Relaxed structures: amorphous Sb44P5Se27Te24

A learned potential made each cell by melting and quenching, and DFT then relaxed it at 0 K.

A cell of the glass, with its volume free (P5Sb43Se27Te24), relaxed in r2SCAN+rVV10:
99
Lattice="14.6438 0 0 0 14.6438 0 0 0 14.6438" pbc="T T T"
Se 14.341 0.417 0.087
Sb 0.283 5.735 0.111
Te 4.172 10.05 0.304
Sb 4.878 1.858 0.535
Sb 7.59 9.469 0.527
Sb 8.442 3.535 0.67
Se 12.954 7.334 0.711
Sb 11.311 11.179 0.698
Sb 9.769 0.958 0.825
Sb 5.61 12.786 1.637
Sb 1.572 14.413 1.85
Te 8.81 11.687 1.897
Sb 2.434 2.544 1.958
Te 13.35 3.544 2.032
Sb 11.376 5.609 2.036
Te 2.388 6.44 2.016
Se 0.546 10.55 2.109
Se 6.261 0.588 2.36
Se 12.349 13.2 2.363
Sb 2.975 9.668 2.796
Sb 14.336 8.267 3.215
Se 11.879 9.538 3.159
Se 5.7 4.769 3.324
Se 5.984 9.279 3.433
Sb 10.825 1.07 3.479
Se 8.915 7.168 3.523
Te 3.548 12.514 3.745
Te 9.491 3.556 4.233
P 3.452 2.082 4.257
Sb 6.301 11.763 4.316
Te 0.178 0.657 4.513
Se 12.65 6.134 4.455
Sb 12.022 11.788 4.512
P 4.338 4.022 4.793
Sb 0.298 11.528 4.937
Te 9.112 14.029 5.023
Se 0.906 4.355 5.25
P 2.785 5.596 5.247
Sb 10.711 7.772 5.2
Sb 7.268 1.736 5.602
P 1.765 2.197 5.644
Sb 7.002 8.132 5.582
Se 0.232 9.07 5.692
Se 8.694 10.201 5.701
Sb 11.547 3.96 6.155
P 5.184 3.292 6.666
Te 4.626 9.545 6.927
Te 5.616 14.236 6.923
Se 9.922 5.764 7.142
Sb 12.734 14.37 7.26
Sb 2.643 12.934 7.614
Sb 3.19 6.433 7.687
Se 10.635 2.018 7.784
Te 5.822 5.377 7.81
Te 14.539 12.153 7.858
Sb 3.457 1.349 8.083
Te 11.839 9.402 8.19
Sb 9.171 10.447 8.25
Te 14.252 1.836 8.404
Sb 8.11 2.115 8.374
Sb 8.211 13.867 8.363
Se 13.572 5.936 8.453
Te 8.006 7.996 8.896
Te 2.088 4.257 9.22
Sb 11.325 6.769 9.331
Sb 5.651 9.855 9.49
Se 0.976 9.137 9.615
Te 11.243 13.429 9.559
Sb 12.294 2.898 10.212
Te 3.609 12.229 10.19
Se 7.321 12.86 10.627
Te 4.342 1.21 10.844
Sb 0.313 6.808 10.762
Sb 0.417 14.126 10.932
Sb 4.315 4.108 11.023
Se 8.098 4.893 11.048
Te 4.607 7.574 11.009
Sb 12.561 10.304 10.968
Sb 12.382 0.379 11.647
Sb 2.126 10.197 11.701
Se 8.99 1.422 11.813
Se 12.646 7.816 11.791
Sb 9.551 10.421 11.919
Te 14.189 3.822 12.138
Sb 7.29 7.091 12.199
Sb 7.147 3.114 12.74
Sb 1.411 1.422 12.911
Te 0.167 11.968 12.85
Sb 7.965 13.903 12.943
Se 6.907 10.855 13.093
Se 10.395 12.653 13.05
Se 3.116 4.356 13.328
Se 1.205 7.872 13.331
Te 10.52 4.782 13.84
Se 10.011 8.874 13.98
Sb 3.737 6.972 14.065
Te 3.554 14.185 14.076
Sb 12.115 2.399 14.352
Se 6.512 6.041 14.395

A cell of the glass, with its volume free (P5Sb45Se27Te24), relaxed in r2SCAN+rVV10:
101
Lattice="14.8424 0 0 0 14.8424 0 0 0 14.8424" pbc="T T T"
Te 0.614 12.028 0.244
Sb 6.504 0.144 0.473
Se 0.548 7.703 0.462
Sb 9.284 1.221 0.937
Te 6.838 7.62 0.886
Sb 13.868 0.075 1.421
Sb 1.929 9.651 1.405
Sb 6.471 10.783 1.4
Se 12.537 2.322 1.603
P 13.262 9.792 2.211
Se 9.103 10.507 2.264
Te 7.232 3.68 2.434
Se 6.59 13.303 2.448
Sb 9.422 7.763 2.462
Sb 3.748 2.733 2.772
Te 12.419 12.097 2.761
Se 1.58 1.241 2.985
Sb 0.249 3.517 2.961
Sb 9.771 4.629 3.231
Se 9.532 0.366 3.388
Se 2.524 4.879 3.459
P 11.944 8.597 3.484
Te 13.143 6.4 3.646
Se 5.137 10.243 3.594
Sb 5.698 7.705 3.838
Sb 11.249 2.172 4.054
Se 8.041 7.932 4.886
Sb 1.56 8.148 4.991
Sb 6.218 4.104 5.129
Sb 13.971 14.442 5.121
Te 1.363 10.956 5.179
Sb 10.886 11.687 5.167
Sb 5.11 13.557 5.35
Se 7.502 12.741 5.822
Sb 6.449 1.319 5.909
Sb 12.918 9.773 5.945
Sb 8.822 5.077 5.978
Te 14.036 2.3 6.087
Se 11.808 13.798 6.425
Te 4.051 8.062 6.457
Sb 13.146 5.977 6.58
Se 9.983 2.783 6.732
Se 1.157 13.984 6.724
Se 2.919 2.306 6.781
Se 11.367 7.879 6.918
Sb 6.931 10.416 7.124
Se 0.459 7.415 7.232
Sb 8.839 0.453 7.322
Se 4.306 13.436 7.847
Sb 3.266 5.559 7.858
Se 9.406 10.659 7.938
Sb 1.167 11.674 8.004
Sb 4.965 1.66 8.341
Sb 0.905 1.787 8.326
Te 5.897 4.437 8.291
Se 6.643 7.85 8.544
Te 13.309 11.027 8.575
Se 0.434 4.341 8.959
Te 11.933 1.416 9.227
Sb 6.22 12.157 9.339
Te 11.617 5.432 9.487
Se 7.785 1.004 9.638
Sb 9.215 8.625 9.633
Sb 9.545 3.193 10.064
Se 3.258 6.662 10.207
Te 4.024 10.59 10.158
Sb 13.257 7.986 10.295
Sb 13.477 3.747 10.749
Sb 12.993 14.114 10.739
Te 1.493 13.715 10.784
Sb 5.561 8.286 10.868
Se 7.737 10.095 11.243
Te 10.601 12.528 11.207
Se 2.791 2.487 11.273
Te 7.903 5.589 11.315
Se 11.246 9.121 11.469
Sb 4.903 4.232 11.554
Te 0.476 9.727 11.577
Sb 4.337 0.409 11.697
Se 10.475 2.929 12.503
Te 13.903 6.192 12.463
Sb 9.183 14.559 12.513
Se 6.197 2.139 12.641
Sb 2.544 11.897 12.748
P 12.821 0.651 12.934
Sb 1.654 7.462 12.92
Sb 13.301 11.646 13.18
Te 6.897 13.065 13.248
Sb 8.707 8.154 13.565
Sb 8.649 4.365 13.72
Sb 0.416 0.854 13.79
Te 4.315 5.44 14.137
Te 3.514 14.218 14.276
Te 3.955 9.506 14.358
P 12.327 13.94 14.376
Sb 9.783 10.704 14.536
Te 10.629 6.293 14.614
Sb 3.374 2.885 14.693
Sb 12.332 9.328 14.652
Te 0.632 3.628 14.838
P 10.18 13.882 14.803

A cell of the glass, with its volume free (P5Sb43Se27Te24), relaxed in r2SCAN+rVV10:
99
Lattice="14.8464 0 0 0 14.8464 0 0 0 14.8464" pbc="T T T"
Se 8.273 10.369 0.134
Te 14.686 6.596 0.467
Sb 10.864 10.566 0.543
Se 2.27 10.969 0.491
Te 12.407 2.842 0.729
Sb 5.863 4.128 0.742
Te 8.736 0.96 0.903
Se 14.466 13.619 1.007
Sb 5.969 1.239 1.289
Sb 7.981 8.035 1.278
Te 5.983 12.332 1.746
Sb 3.117 8.895 1.853
Sb 0.787 3.492 1.952
Te 10.857 8.098 1.956
Se 13.835 9.964 2.185
Se 2.321 1.365 2.266
Sb 12.128 14.016 2.262
Se 8.62 4.992 2.593
Sb 3.426 13.025 2.746
Se 10.746 11.879 2.768
Sb 0.391 7.875 3.022
Sb 10.984 3.943 3.05
Sb 0.292 11.983 3.222
Sb 9.853 1.288 3.521
Se 2.01 5.098 3.586
Se 13.923 2.721 3.803
Se 5.531 5.91 3.956
Sb 3.813 2.181 4.206
Sb 3.904 10.519 4.181
Se 13.447 13.423 4.531
Sb 6.823 9.02 4.642
Se 4.59 14.499 4.651
Te 13 6.727 4.751
Te 7.452 11.73 4.801
Te 7.598 1.916 5.071
Sb 7.573 4.786 5.22
Se 9.163 8.038 5.286
Te 1.423 10.156 5.527
Sb 14.814 4.424 5.585
Sb 4.071 6.242 6.08
Se 10.187 13.612 6.191
Sb 1.5 14.366 6.17
Te 2.072 2.267 6.527
Sb 10.757 5.011 6.829
Sb 10.331 9.63 6.973
Te 12.693 2.995 7.211
Te 5.566 8.519 7.202
Te 5.392 4.093 7.286
Sb 13.471 8.032 7.281
Sb 8.55 11.896 7.365
Se 4.587 11.816 7.505
Sb 3.998 14.353 7.631
P 14.092 12.379 7.702
Sb 9.784 0.858 7.763
Se 14.569 14.567 8.053
Se 0.374 6.328 8.261
Sb 2.821 10.066 8.418
Sb 7.611 6.399 8.518
P 11.694 6.677 8.542
Sb 11.669 12.388 8.746
Te 9.198 4.004 8.982
Se 7.745 14.823 9.123
Sb 9.8 8.219 9.423
Te 0.443 11.217 9.562
Se 11.547 14.83 9.727
Sb 13.533 4.854 9.781
Te 2.502 4.766 10.162
Sb 0.641 2.625 10.292
Te 3.427 0.041 10.393
Se 7.78 10.367 10.381
Sb 5.92 12.328 10.379
Te 5.912 6.517 10.824
Sb 5.304 3.773 10.897
Se 12.077 11.17 10.996
Te 4.033 10.344 11.153
Sb 9.255 14.366 11.36
Se 1.12 8.137 11.604
Sb 9.603 11.523 11.942
Sb 1.91 13.065 11.89
Se 11.148 4.778 11.967
Te 7.783 2.624 12.081
Se 14.598 14.578 12.115
P 14.382 5.375 12.313
P 1.621 6.002 12.3
Sb 12.201 2.577 12.712
P 14.722 3.271 12.731
Se 12.126 8.367 12.787
Se 6.934 13.229 12.76
Sb 5.443 0.732 13.257
Te 4.032 3.548 13.487
Sb 13.528 12.641 13.476
Te 8.617 6.814 13.578
Sb 14.522 8.931 13.699
Te 11.084 13.851 14.031
Se 3.28 13.979 14.088
Sb 4.639 11.494 14.223
Sb 11.432 6.37 14.298
Sb 8.514 3.967 14.452
Te 5.1 8.344 14.799

A cell of the glass, with its volume free (P5Sb45Se27Te24), relaxed in r2SCAN+rVV10:
101
Lattice="14.8332 0 0 0 14.8332 0 0 0 14.8332" pbc="T T T"
Sb 11.343 12.686 0.132
Sb 4.079 9.023 0.25
Se 4.6 12.382 0.203
P 3.4 6.521 0.341
Se 8.494 6.691 0.348
Sb 11.565 9.868 0.465
Se 11.338 4.195 0.615
Sb 14.514 9.483 0.845
Te 13.21 1.223 0.937
Se 0.636 12.636 0.99
P 5.11 5.548 1.268
Sb 6.107 14.249 1.261
Te 14.146 6.707 1.547
Te 9.706 0.186 1.77
Se 1.69 3.821 1.853
Sb 4.212 3.185 2.072
Te 6.196 9.264 2.188
Sb 13.27 13.492 2.174
Sb 1.996 6.391 2.496
Se 2.168 9.38 2.5
Sb 8.215 12.646 2.459
Sb 9.087 2.926 2.589
Sb 2.556 12.5 2.841
Te 2.459 0.507 3.16
Sb 13.365 2.766 3.347
Te 13.323 10.224 3.347
Sb 11.574 7.979 3.445
Sb 5.47 6.741 3.582
Te 8.151 5.886 4.005
Se 7.274 1.904 4.175
Se 11.022 2.761 4.478
Se 14.286 0.675 4.679
Te 10.985 13.055 4.86
Se 1.143 12.12 5.028
Se 5.029 13.078 5.003
Se 10.065 9.394 5.103
Sb 1.439 9.488 5.064
Sb 8.102 13.383 5.305
Sb 4.195 0.722 5.363
Se 4.632 4.554 5.366
Te 12.711 6.396 5.466
Sb 7.048 3.926 5.84
Te 4.189 9.407 5.945
Sb 12.22 0.58 6.264
Sb 1.471 3.392 6.276
Te 1.963 6.251 6.503
Sb 7.665 10.742 6.58
Sb 11.744 10.901 6.582
Sb 10.229 6.566 6.956
Sb 3.792 11.946 7.064
Te 2.178 0.199 7.312
Te 13.733 3.42 7.45
Se 9.53 0.145 7.907
Se 6.078 1.278 8.102
Te 7.039 7.208 8.143
Te 10.227 3.999 8.209
Sb 14.636 6.826 8.235
Te 13.371 13.553 8.184
P 2.711 3.458 8.548
Te 0.368 9.609 8.482
Te 9.68 11.109 8.513
Te 6.113 11.829 8.714
Sb 3.815 5.67 9.237
Sb 3.809 1.329 9.421
Te 11.348 7.727 9.388
Sb 11.51 0.35 9.617
Sb 7.39 4.176 9.561
Sb 7.612 14.814 9.815
Sb 2.813 9.541 10.011
Sb 0.583 3.194 10.076
Sb 8.536 8.148 10.222
Se 2.606 12.149 10.234
Sb 12.076 4.987 10.413
Sb 1.231 6.02 10.691
Se 8.492 2.199 11.011
Se 5.037 4.134 11.066
Se 10.745 13.42 11.348
P 8.279 5.766 11.451
Se 12.774 2.639 12.037
Te 5.4 0.022 12.09
Se 14.024 11.423 12.13
P 10.169 5.094 12.202
Se 1.58 14.706 12.195
Se 1.972 9.014 12.342
Se 13.49 6.388 12.55
Sb 5.379 12.015 12.528
Te 10.58 9.297 12.677
Sb 1.652 12.037 12.69
Sb 12.939 13.691 12.748
Te 1.863 3.59 12.813
Te 5.944 8.659 12.809
Se 7.937 12.127 12.913
Sb 10.157 2.798 13.523
Sb 6.617 5.417 13.669
Sb 7.765 14.641 13.719
Sb 13.993 4.111 13.838
Sb 11.1 6.657 14.104
Sb 1.912 1.181 14.398
Se 4.474 1.994 14.57
Se 7.661 3.176 14.622
Sb 8.117 9.249 14.582

A cell of the glass, with its volume free (P5Sb43Se27Te24), relaxed in r2SCAN+rVV10:
99
Lattice="14.7039 0 0 0 14.7039 0 0 0 14.7039" pbc="T T T"
Te 13.744 5.165 0.076
Se 8.062 9.95 0.281
Sb 10.616 10.76 0.479
Sb 1.952 5.133 0.565
Se 0.389 0.892 0.795
Se 6.739 0.856 0.853
Se 5.448 4.219 0.957
Te 14.421 9.087 0.987
Sb 4.227 1.916 1.342
Te 3.62 13.059 1.389
Se 4.484 8.637 1.619
Se 10.13 6.086 1.745
Te 10.682 0.26 1.817
Sb 8.105 7.563 2.724
Te 13.481 12.091 2.722
Se 7.449 12.271 2.839
Sb 10.541 12.335 2.932
Sb 13.716 0.182 3.012
Sb 12.446 6.14 3.025
Se 12.775 3.529 3.086
Te 1.754 5.961 3.307
Sb 4.545 10.624 3.318
Sb 9.126 2.211 3.364
Sb 2.038 3.166 3.593
Sb 6.101 14.329 3.873
Sb 5.129 5.493 4.114
Te 9.922 9.184 4.116
Se 2.129 9.968 4.105
Se 7.776 5.327 4.328
Te 1.565 14.45 4.55
Se 4.468 3.007 4.714
Se 6.217 9.016 4.788
Se 8.095 0.671 5.216
Sb 11.274 3.162 5.229
Se 13.616 8.854 5.186
Sb 7.842 11.004 5.168
Te 11.136 5.99 5.581
Te 12.298 0.024 5.805
Te 5.178 12.639 5.967
Sb 1.781 11.583 6.071
P 13.851 10.835 6.235
Te 0.202 3.486 6.38
Sb 0.496 7.294 6.677
Sb 11.223 11.835 6.742
Te 4.929 6.378 6.848
Sb 0.139 0.603 6.902
Sb 7.838 6.6 6.928
Se 8.238 4.142 7.655
Sb 4.702 3.409 7.765
P 1.386 9.462 7.767
Se 4.563 9.794 7.896
Sb 9.925 1.022 8.048
Te 10.347 9.396 8.036
Se 9.215 13.207 8.173
P 14.109 10.183 8.335
Sb 6.404 14.381 8.314
Te 3.662 0.694 8.446
Sb 2.179 4.59 8.361
Sb 12.774 4.061 8.551
Te 13.595 6.865 8.903
Sb 6.742 10.542 9.111
Te 14.537 12.524 9.094
P 11.964 12.711 9.06
Se 12.176 1.221 9.411
Se 8.01 7.196 9.657
Sb 2.918 8.999 9.776
Sb 1.522 2.205 9.881
Se 5.689 12.677 10.152
Te 8.06 1.327 10.261
Sb 7.994 4.565 10.282
Sb 11.552 10.48 10.327
Te 4.601 4.795 10.492
Se 14.252 3.971 10.817
Te 10.771 4.724 10.831
Sb 2.533 11.62 11.031
Sb 6.054 8.591 11.141
Se 9.2 11.382 11.359
Se 0.155 0.135 11.711
Sb 11.063 1.604 11.85
Sb 2.744 3.427 12.207
Se 0.542 10.394 12.231
Se 4.846 0.166 12.427
Sb 8.543 8.917 12.619
Se 11.918 13.767 12.701
Sb 13.774 2.239 12.824
Te 4.665 10.758 12.766
Se 11.479 8.127 12.907
Te 2.808 7.106 13.321
Sb 14.058 7.614 13.274
Te 7.733 6.073 13.411
Sb 9.653 12.934 13.506
P 3.329 1.345 13.608
Sb 10.572 5.642 13.665
Sb 7.067 3.057 13.862
Sb 1.41 13.797 13.938
Sb 13.9 11.664 14.313
Sb 5.832 13.307 14.316
Te 9.756 2.829 14.572
Sb 2.667 9.593 14.68

A cell of the glass, with its volume free (P5Sb45Se27Te24), relaxed in r2SCAN+rVV10:
101
Lattice="14.8482 0 0 0 14.8482 0 0 0 14.8482" pbc="T T T"
Se 11.888 11.778 0.098
Se 13.406 1.595 0.184
Sb 6.974 0.5 0.412
Se 12.039 4.941 0.477
Sb 4.601 3.931 0.645
Te 2.63 13.064 0.83
Sb 1.41 9.702 0.934
Te 10.331 8.375 1.326
Sb 5.518 12.44 1.372
Se 8.326 11.881 1.522
Sb 14.063 6.214 1.698
Sb 6.852 5.056 2.042
Sb 12.607 9.878 2.068
Sb 11.111 14.088 2.072
Se 5.145 1.325 2.248
Te 8.914 1.499 2.198
Se 1.896 7.57 2.405
Te 4.715 9.909 2.52
Se 1.789 1.825 2.606
Sb 14.153 2.451 2.588
Sb 2.396 4.404 2.626
Se 13.709 13.484 2.63
Sb 5.038 6.616 3.679
Se 12.908 7.524 3.662
Sb 6.68 2.804 3.845
Sb 7.644 9.354 3.83
P 13.824 0.337 4.129
P 10.193 12.767 4.118
Sb 7.542 13.56 4.071
P 11.646 0.639 4.311
P 11.535 11.028 4.291
Te 3.719 13.733 4.412
Te 0.766 10.874 4.559
Sb 0.75 8.017 4.907
Te 4.08 4.258 4.965
Se 9.227 4.366 5.143
Sb 3.528 10.917 5.077
Sb 11.574 3.18 5.283
Se 6.931 7.319 5.327
Te 0.175 4.641 5.44
Te 10.258 9.196 5.469
Te 6.754 11.327 5.714
P 10.844 14.077 5.819
Se 7.625 0.138 6.161
Sb 4.911 0.636 6.344
Se 3.102 8.085 6.457
Sb 13.048 12.983 6.707
Te 1.81 1.315 7.064
Sb 12.882 5.62 7.051
Sb 9.292 11.208 7.369
Te 13.931 8.171 7.57
Te 11.094 1.993 7.776
Sb 1.785 4.059 7.788
Se 6.179 4.345 7.772
Sb 8.791 4.479 7.767
Te 9.458 7.227 8.277
Sb 13.479 0.442 8.483
Se 4.947 14.078 8.522
Sb 1.728 7.394 8.563
Sb 7.415 9.172 8.552
Sb 2.815 11.304 8.802
Te 12.04 11.251 8.759
Sb 14.025 4.042 9.198
Se 8.838 13.636 9.267
Sb 2.937 0.514 9.748
Se 1.372 9.537 10.021
Te 1.067 13.188 10.006
Te 4.681 7.437 10.086
Sb 5.968 4.968 10.344
Se 8.762 2.388 10.449
Se 4.792 11.4 10.499
Sb 10.658 12.753 10.843
Se 12.377 14.705 10.778
Te 3.499 3.662 10.925
Te 14.563 6.099 11.033
Te 10.973 5.162 11.058
Te 8.182 9.78 11.159
Sb 7.598 0.185 11.279
Te 0.436 1.841 11.531
Se 11.526 9.249 11.808
Sb 10.569 2.552 12.31
Se 4.129 14.771 12.4
Sb 2.663 6.021 12.462
Sb 5.63 9.286 12.451
Sb 8.619 6.351 12.695
Sb 3.305 12.129 12.796
Sb 13.956 4.007 13.084
Sb 13.306 10.527 13.058
Se 9.261 14.609 13.179
Te 6.655 2.671 13.4
Sb 11.342 6.991 13.472
Se 2.857 9.426 13.631
Sb 0.157 0.007 13.665
Se 5.845 11.87 13.652
Se 4.636 6.196 14.162
Sb 14.387 8.134 14.3
Sb 8.985 3.968 14.352
Se 1.298 4.609 14.352
Sb 2.828 0.828 14.509
Sb 9.218 10.343 14.493
Te 7.149 8.226 14.77
